Relaxed structures: Ia-3d Gd3Ga5O12(110) on F-43m ZnTe(110)

1 cell of Gd3Ga5O12(110) on 4 of ZnTe(110), with [1-1-1] along [1-1-1]; the film is strained by −1.2% and −1.2% in the plane and +1.1% along its normal. The learned potential PET-MAD placed the film on the substrate, for up to three pairs of terminations. DFT then relaxed up to 6 Å on each side of the interface, with the rest of the substrate held and the rest of the film rigid, and the same atoms of each slab alone.

The interface (50 Ga, 30 Gd, 120 O, 36 Te and 36 Zn atoms), relaxed in r2SCAN+rVV10:
272
Lattice="8.606 6.0853 0 -8.606 6.0853 0 0 0 56" pbc="T T F"
Te -2.155 4.4 7.34
Te 2.148 4.4 7.34
Te -2.155 10.485 7.34
Te 2.148 10.485 7.34
Zn -4.308 5.62 8.068
Zn -0.005 5.62 8.068
Zn 4.298 5.62 8.068
Zn -0.005 11.705 8.068
Zn -2.153 3.059 9.601
Zn 2.15 3.059 9.601
Zn -2.153 9.144 9.601
Zn 2.15 9.144 9.601
Te -0.003 1.528 9.705
Te -4.306 7.613 9.705
Te -0.003 7.614 9.705
Te 4.3 7.614 9.705
Te -2.151 4.547 11.809
Te 2.152 4.547 11.809
Te -2.151 10.633 11.809
Te 2.152 10.633 11.809
Zn -4.302 6.075 11.852
Zn 0.001 6.075 11.852
Zn 4.304 6.075 11.852
Zn 0.001 12.16 11.852
Te 0 1.521 13.975
Zn -2.151 3.043 13.975
Zn 2.151 3.043 13.975
Te -4.303 7.607 13.975
Te 0 7.607 13.975
Te 4.303 7.607 13.975
Zn -2.152 9.128 13.975
Zn 2.151 9.128 13.975
Zn 0 0 16.127
Te -6.454 4.564 16.127
Te -2.151 4.564 16.127
Te 2.152 4.564 16.127
Te 6.454 4.564 16.127
Zn -4.303 6.085 16.127
Zn 0 6.085 16.127
Zn 4.303 6.085 16.127
Te 0 1.521 18.278
Zn -2.151 3.043 18.278
Zn 2.151 3.043 18.278
Te -4.303 7.607 18.278
Te 0 7.607 18.278
Te 4.303 7.607 18.278
Zn -2.152 9.128 18.278
Zn 2.151 9.128 18.278
Te 2.105 4.63 20.321
Te -2.128 4.536 20.408
Te -6.387 4.57 20.449
Te 6.422 4.602 20.41
Zn 0.024 12.096 20.36
Zn -4.242 6.106 20.461
Zn 4.257 6.117 20.478
Zn -0.031 6.17 20.486
Zn -2.216 2.688 22.317
Zn 2.222 3.057 22.359
Te 0.073 1.458 22.486
Te -4.234 7.701 22.591
Te 0.005 7.806 22.58
Zn 2.253 9.187 22.637
Zn -2.169 9.349 22.67
Te 4.21 7.47 22.774
Te -2.246 4.519 24.164
Zn -0.026 5.939 24.415
Zn 0.017 11.896 24.389
Te 2.052 4.387 24.49
Zn -4.233 6.246 24.783
Te -6.303 4.692 24.892
Te 6.333 4.765 24.879
Zn 3.941 6.102 25.204
O -0.764 6.751 26.1
Ga -1.977 5.314 26.547
O -3.46 6.572 26.592
Gd -2.18 8.385 26.758
O 3.109 6.253 26.918
O 0.781 4.659 27.279
O -5.919 7.623 27.388
O 1.073 9.283 27.517
Ga 2.781 9.93 27.492
Gd 2.777 3.902 27.599
Gd 1.001 6.857 27.648
Ga 1.085 0.964 27.841
O -0.31 2.032 27.928
O 5.812 6.314 27.941
O 4.103 8.784 27.892
O -1.959 4.355 28.006
O -3.765 8.784 28.275
Ga 4.174 6.927 28.46
O -0.933 8.153 28.507
Ga -4.527 6.933 28.565
Ga -0.237 3.845 28.66
O -5.291 5.156 28.69
O 0.555 11.729 28.847
Ga -0.079 9.889 28.871
O 3.74 5.04 29.342
O 1.541 3.462 29.498
O 0.065 5.752 29.489
Gd 7.154 6.886 29.518
O 2.362 7.268 29.46
Gd -3.475 3.84 29.637
Ga 5.144 3.928 29.673
O -3.031 6.331 29.652
O -1.684 10.526 29.688
Ga -1.288 6.883 29.825
O -1.264 3.178 30.203
O 5.051 7.648 30.213
O -5.348 7.261 30.353
O 0.657 9.59 30.547
Ga 1.926 2.345 30.888
Gd -6.67 5.417 30.911
Gd 1.95 5.396 30.853
Ga 2.048 8.409 30.855
O 3.303 9.67 31.243
O 0.615 1.155 31.285
O -3.512 9.327 31.412
O -1.279 7.608 31.504
Ga -1.29 3.873 31.903
O -2.988 4.582 31.928
O 6.851 6.242 31.918
Gd -3.46 6.937 31.914
Ga 5.16 6.947 31.903
Gd -1.326 9.989 31.962
O 2.315 3.53 32.211
O 1.558 7.292 32.21
O 0.036 5.121 32.293
O 3.836 5.699 32.294
O -5.221 5.718 32.804
O 0.489 11.19 32.806
Ga -0.215 0.847 33.035
Ga -4.519 3.889 33.033
Ga 4.087 3.888 33.034
Ga -0.215 6.931 33.033
O -0.919 2.675 33.264
O 4.793 8.146 33.261
O -4.265 8.163 33.774
O -0.467 8.742 33.773
O 5.86 4.25 33.859
O -1.988 6.572 33.858
O 1.315 1.523 34.105
Gd 0.855 3.891 34.138
Ga -5.585 6.928 34.147
Gd 3.016 6.932 34.137
O 2.558 9.299 34.104
Ga 0.851 9.979 34.148
O 3.026 4.545 34.595
O 0.849 6.277 34.595
O -3.716 4.228 34.827
O 7.587 6.593 34.83
Gd -2.366 2.368 35.233
Ga -2.373 5.415 35.236
Ga 6.242 5.407 35.236
Gd -2.365 8.454 35.233
O -1.038 4.219 35.645
O 4.91 6.605 35.645
O -5.578 6.257 35.872
O 0.844 10.65 35.874
Gd 0.857 0.85 36.332
Ga 3.019 3.892 36.326
Ga 0.855 6.932 36.325
Gd 3.018 9.974 36.332
O 1.31 3.214 36.364
O 2.563 7.612 36.362
O -2.736 6.583 36.614
O -1.999 10.326 36.613
O -0.476 8.157 36.697
O -4.259 8.75 36.696
O -0.936 2.07 37.208
O 4.807 8.754 37.21
Ga -0.215 3.891 37.436
Ga -4.517 6.933 37.436
Ga 4.087 6.933 37.435
Ga -0.215 9.975 37.435
O 3.365 5.112 37.663
O 0.506 5.711 37.661
O -4.779 5.116 38.175
O 0.044 11.793 38.175
O -6.303 7.282 38.257
O 1.568 9.625 38.258
Ga -3.449 3.889 38.546
Gd 5.159 3.893 38.538
O -1.741 4.57 38.507
O 5.613 6.256 38.507
Gd -1.286 6.931 38.539
Ga 7.322 6.935 38.545
O -3.459 7.608 38.998
O -1.274 9.299 38.998
O 0.605 3.561 39.227
O 3.268 7.261 39.227
Ga 1.939 2.364 39.634
Gd -6.67 5.411 39.638
Gd 1.935 5.411 39.638
Ga 1.934 8.458 39.635
O 3.282 3.551 40.042
O 0.59 7.272 40.045
O -1.277 1.503 40.276
O -3.453 3.235 40.276
Gd -1.286 3.89 40.733
Ga -3.451 6.936 40.723
Gd 5.159 6.933 40.734
Ga -1.283 9.969 40.724
O 5.617 4.565 40.766
O -1.744 6.257 40.766
O 1.558 1.206 41.013
O 2.315 9.616 41.014
O -4.77 5.699 41.097
O 0.036 11.206 41.096
O 0.489 5.104 41.609
O 3.385 5.718 41.607
Ga -0.215 0.846 41.836
Ga -4.519 3.888 41.837
Ga 4.087 3.889 41.836
Ga -0.215 6.932 41.838
O -3.813 8.146 42.064
O -0.919 8.761 42.067
O -0.467 2.656 42.576
O 4.341 8.163 42.577
O -2.746 4.25 42.662
O 6.618 6.572 42.661
O 2.553 3.189 42.933
Ga 0.847 3.881 42.943
Gd -5.598 6.928 42.944
O 1.331 7.619 42.929
Gd 0.897 9.99 42.931
Ga 3.038 6.914 42.977
O -5.554 4.567 43.397
O -7.752 6.255 43.406
O 4.872 4.181 43.621
O -1.008 6.62 43.62
Gd -2.354 8.459 43.937
Gd -2.391 2.372 44.029
Ga -2.317 5.387 44.026
Ga 6.188 5.402 43.962
O -1.048 10.311 44.337
O -3.627 6.639 44.355
O 0.784 4.575 44.627
O 3.039 6.208 44.689
Gd 0.813 6.903 45.072
Ga 0.894 0.806 45.175
Gd 2.898 3.789 45.176
Ga -5.543 3.981 45.166
O -5.978 7.539 45.191
O 1.331 9.39 45.221
O -0.495 2.004 45.412
O -2.034 4.202 45.368
O 5.818 6.494 45.376
O 4.293 8.731 45.491
O -0.876 8.255 46.021
O -3.777 8.764 45.988
Ga -0.295 10.107 46.075
Ga -4.221 6.837 46.162
Ga 4.058 6.932 46.246
Ga -0.35 3.796 46.268
O -4.93 5.155 46.406
O 0.375 11.808 46.475
O -0.121 5.689 46.864
O 1.474 3.586 46.967
O 2.229 7.13 46.974
Ga 5.314 4.025 47.086
O 3.796 5.002 47.104
Gd 7.144 7.014 47.208
Gd -3.553 3.659 47.487
O -2.9 6.537 47.526
Ga -1.182 7.113 47.482
O -1.66 10.629 47.457
O -1.364 3.093 47.739
O 5.1 7.491 47.7
Gd 1.67 5.318 48.042
Ga 1.761 8.438 48.233
O 3.073 9.484 48.602
O 0.212 7.612 48.714

The strained slab of Ia-3d Gd3Ga5O12(110) alone (50 Ga, 30 Gd and 120 O atoms), relaxed in r2SCAN+rVV10:
200
Lattice="8.606 6.0853 0 -8.606 6.0853 0 0 0 35.84" pbc="T T F"
O -0.917 6.808 6.568
Ga -1.985 5.547 7.284
Gd -2.21 8.49 7.295
O -3.421 6.683 7.394
O 0.713 4.528 7.644
O 2.993 6.073 7.569
O -5.928 7.616 7.92
O 1.111 9.351 7.879
Gd 0.969 6.749 7.983
Gd 2.758 3.926 8.178
O -2.033 4.168 8.328
Ga 2.803 9.728 8.297
Ga 1.087 0.985 8.401
O 4.187 8.64 8.421
O -0.405 1.922 8.453
O 5.667 5.813 8.778
O -3.754 8.893 8.785
Ga 4.063 6.776 8.987
Ga -4.477 6.936 9.047
O -0.898 8.196 8.971
Ga -0.283 3.769 9.072
O -5.248 5.085 9.249
Ga -0.002 9.876 9.378
O 0.606 11.713 9.371
O 0.01 5.71 9.862
O 2.274 7.313 9.921
O 1.448 3.422 9.986
O 3.582 4.98 9.999
Ga 5.228 4.169 10.071
Gd 7.177 6.822 10.123
Gd -3.433 3.806 10.186
O -2.984 6.309 10.162
Ga -1.253 6.919 10.305
O -1.535 10.485 10.292
O -1.274 3.182 10.695
O 5.058 7.607 10.712
O -5.335 7.253 10.837
O 0.736 9.584 11.042
Ga 1.947 2.351 11.381
Gd -6.648 5.414 11.443
Gd 1.877 5.402 11.359
Ga 2.088 8.393 11.375
O 0.616 1.158 11.776
O 3.348 9.652 11.752
O -3.487 9.388 11.874
O -1.248 7.602 11.996
Ga -1.283 3.874 12.409
O -2.975 4.59 12.44
O 6.856 6.256 12.443
Ga 5.152 6.94 12.421
Gd -3.454 6.977 12.391
Gd -1.335 9.971 12.486
O 2.319 3.533 12.717
O 1.563 7.294 12.717
O 0.04 5.123 12.8
O 3.841 5.702 12.801
O -5.217 5.721 13.311
O 0.494 11.192 13.313
Ga -0.211 0.85 13.542
Ga -4.515 3.892 13.54
Ga 4.091 3.89 13.541
Ga -0.21 6.934 13.54
O -0.915 2.678 13.771
O 4.797 8.149 13.768
O -4.261 8.165 14.28
O -0.462 8.745 14.279
O 5.864 4.252 14.365
O -1.984 6.574 14.365
O 1.319 1.526 14.612
Gd 0.86 3.893 14.644
Gd 3.02 6.935 14.643
O 2.562 9.302 14.61
Ga -5.58 6.931 14.653
Ga 0.855 9.981 14.655
O 3.03 4.548 15.102
O 0.853 6.279 15.102
O -3.712 4.231 15.333
O 7.592 6.596 15.336
Gd -2.361 2.371 15.739
Ga -2.369 5.418 15.743
Ga 6.247 5.41 15.742
Gd -2.361 8.456 15.739
O -1.034 4.222 16.151
O 4.914 6.608 16.152
O -5.574 6.26 16.379
O 0.849 10.652 16.381
Gd 0.861 0.853 16.839
Ga 3.023 3.895 16.832
Ga 0.859 6.934 16.832
Gd 3.022 9.976 16.838
O 1.314 3.217 16.871
O 2.567 7.614 16.869
O -2.731 6.586 17.12
O -1.994 10.329 17.12
O -0.471 8.159 17.204
O -4.255 8.753 17.202
O -0.932 2.072 17.715
O 4.812 8.757 17.717
Ga -0.211 3.894 17.942
Ga -4.513 6.936 17.942
Ga 4.091 6.936 17.942
Ga -0.211 9.978 17.942
O 3.37 5.115 18.169
O 0.511 5.714 18.168
O -4.774 5.118 18.681
O 0.048 11.796 18.681
O -6.298 7.285 18.763
O 1.572 9.628 18.764
Gd 5.164 3.896 19.045
O -1.736 4.573 19.013
O 5.617 6.259 19.013
Gd -1.281 6.934 19.046
Ga -3.444 3.892 19.053
Ga 7.326 6.938 19.052
O -3.454 7.61 19.504
O -1.27 9.302 19.504
O 0.609 3.564 19.733
O 3.272 7.264 19.734
Ga 1.943 2.366 20.141
Gd -6.666 5.413 20.145
Gd 1.94 5.414 20.145
Ga 1.939 8.461 20.141
O 3.287 3.554 20.548
O 0.594 7.274 20.552
O -1.273 1.506 20.782
O -3.449 3.237 20.783
Gd -1.282 3.893 21.24
Ga -3.447 6.938 21.229
Gd 5.163 6.935 21.24
Ga -1.279 9.972 21.231
O 5.621 4.568 21.273
O -1.74 6.259 21.273
O 1.563 1.209 21.52
O 2.319 9.618 21.52
O -4.765 5.702 21.604
O 0.041 11.209 21.602
O 0.493 5.107 22.116
O 3.389 5.721 22.114
Ga -0.21 0.848 22.343
Ga -4.515 3.89 22.344
Ga 4.091 3.892 22.343
Ga -0.211 6.935 22.345
O -3.809 8.149 22.571
O -0.915 8.763 22.574
O -0.463 2.659 23.082
O 4.345 8.165 23.083
O -2.742 4.252 23.168
O 6.622 6.574 23.168
O 2.557 3.192 23.439
Ga 0.851 3.884 23.449
O 1.336 7.622 23.435
Gd 0.902 9.993 23.438
Gd -5.593 6.931 23.45
Ga 3.042 6.917 23.484
O -5.549 4.569 23.903
O -7.748 6.258 23.912
O 4.876 4.183 24.127
O -1.003 6.623 24.127
Gd -2.35 8.461 24.444
Gd -2.387 2.375 24.536
Ga -2.313 5.39 24.533
Ga 6.192 5.404 24.469
O -1.044 10.314 24.844
O -3.623 6.642 24.862
O 0.788 4.578 25.134
O 3.043 6.211 25.195
Gd 0.817 6.906 25.578
Ga 0.898 0.809 25.681
Gd 2.902 3.792 25.683
Ga -5.539 3.984 25.672
O -5.974 7.542 25.698
O 1.336 9.393 25.727
O -0.491 2.007 25.919
O -2.029 4.205 25.875
O 5.823 6.497 25.882
O 4.297 8.734 25.998
O -0.872 8.258 26.527
O -3.773 8.767 26.495
Ga -0.291 10.11 26.582
Ga -4.217 6.84 26.669
Ga -0.346 3.799 26.775
Ga 4.062 6.935 26.753
O -4.926 5.158 26.913
O 0.379 11.811 26.981
O -0.116 5.692 27.371
O 1.478 3.589 27.474
O 2.233 7.133 27.481
Ga 5.319 4.028 27.593
O 3.801 5.005 27.611
Gd 7.148 7.017 27.714
Gd -3.549 3.662 27.994
O -2.896 6.54 28.033
Ga -1.178 7.115 27.989
O -1.656 10.631 27.963
O -1.359 3.096 28.246
O 5.104 7.494 28.206
Gd 1.674 5.321 28.549
Ga 1.765 8.441 28.74
O 3.077 9.487 29.109
O 0.217 7.614 29.221
